Relaxed structures: HfNi4Au

One point defect at a time was put into HfNi4Au: Ni vacancy; Au-on-Ni antisite. The perfect cell has 24 atoms. Its lattice was held, and the atoms relaxed.

HfNi4Au (F-43m), relaxed in N12 (VASP):
{"group": "F-43m", "cell": {"a": 6.727}, "sites": [["Au", "4d", 0.25, 0.25, 0.75], ["Hf", "4a", 0, 0, 0], ["Ni", "16e", 0.1247, 0.1247, 0.3753]]}

A neutral Ni vacancy in HfNi4Au (F-43m), 24-atom cell, relaxed in r2SCAN (our DFT code):
{"group": "R3m", "cell": {"a": 9.545, "c": 11.69}, "sites": [["Au", "3a", 0, 0, 0.2499], ["Au", "9b", 0.0045, 0.5022, 0.251], ["Hf", "3a", 0, 0, 0.9991], ["Hf", "9b", 0.0007, 0.5003, 0.0007], ["Ni", "9b", 0.0827, 0.1654, 0.789], ["Ni", "9b", 0.1647, 0.0824, 0.4609], ["Ni", "9b", 0.1667, 0.3333, 0.9576], ["Ni", "18c", 0.0829, 0.4156, 0.7915]]}

A neutral Ni vacancy in HfNi4Au (F-43m), 24-atom cell, relaxed in PBEsol (our DFT code):
{"group": "R3m", "cell": {"a": 9.508, "c": 11.645}, "sites": [["Au", "3a", 0, 0, 0.2501], ["Au", "9b", 0.0035, 0.5018, 0.2508], ["Hf", "3a", 0, 0, 0.9991], ["Hf", "9b", 0.0005, 0.5003, 0.0007], ["Ni", "9b", 0.0827, 0.1654, 0.7884], ["Ni", "9b", 0.1647, 0.0824, 0.4616], ["Ni", "9b", 0.1667, 0.3334, 0.9577], ["Ni", "18c", 0.083, 0.4157, 0.7915]]}

A neutral Ni vacancy in HfNi4Au (F-43m), 24-atom cell, relaxed in N12 (VASP):
{"group": "R3m", "cell": {"a": 9.513, "c": 11.651}, "sites": [["Au", "3a", 0, 0, 0.2508], ["Au", "9b", 0.0026, 0.5013, 0.2505], ["Hf", "3a", 0, 0, 0.9987], ["Hf", "9b", 0.001, 0.5005, 0.0006], ["Ni", "9b", 0.0827, 0.1654, 0.7868], ["Ni", "9b", 0.165, 0.0825, 0.4633], ["Ni", "9b", 0.1667, 0.3334, 0.9578], ["Ni", "18c", 0.083, 0.4159, 0.7915]]}

A neutral Au-on-Ni antisite in HfNi4Au (F-43m), 24-atom cell, relaxed in r2SCAN (our DFT code):
{"group": "R3m", "cell": {"a": 9.545, "c": 11.69}, "sites": [["Au", "3a", 0, 0, 0.2477], ["Au", "3a", 0, 0, 0.6246], ["Au", "9b", 0.1704, 0.3407, 0.5832], ["Hf", "3a", 0, 0, 0.0024], ["Hf", "9b", 0.0056, 0.5028, 0.9999], ["Ni", "9b", 0.0849, 0.1697, 0.7983], ["Ni", "9b", 0.1667, 0.3335, 0.9581], ["Ni", "9b", 0.1682, 0.0841, 0.4515], ["Ni", "18c", 0.0835, 0.4165, 0.7921]]}

A neutral Au-on-Ni antisite in HfNi4Au (F-43m), 24-atom cell, relaxed in PBEsol (our DFT code):
{"group": "R3m", "cell": {"a": 9.508, "c": 11.645}, "sites": [["Au", "3a", 0, 0, 0.2478], ["Au", "3a", 0, 0, 0.6247], ["Au", "9b", 0.1702, 0.3404, 0.5832], ["Hf", "3a", 0, 0, 0.0023], ["Hf", "9b", 0.0053, 0.5027, 0.9999], ["Ni", "9b", 0.0848, 0.1696, 0.7981], ["Ni", "9b", 0.1667, 0.3334, 0.9581], ["Ni", "9b", 0.1683, 0.0841, 0.4517], ["Ni", "18c", 0.0835, 0.4165, 0.792]]}

A neutral Au-on-Ni antisite in HfNi4Au (F-43m), 24-atom cell, relaxed in N12 (VASP):
{"group": "R3m", "cell": {"a": 9.513, "c": 11.651}, "sites": [["Au", "3a", 0, 0, 0.2472], ["Au", "3a", 0, 0, 0.6251], ["Au", "9b", 0.1702, 0.3404, 0.5832], ["Hf", "3a", 0, 0, 0.0022], ["Hf", "9b", 0.0063, 0.5032, 0.9999], ["Ni", "9b", 0.0849, 0.1697, 0.7985], ["Ni", "9b", 0.167, 0.334, 0.9582], ["Ni", "9b", 0.1684, 0.0842, 0.4516], ["Ni", "18c", 0.0835, 0.4166, 0.7919]]}
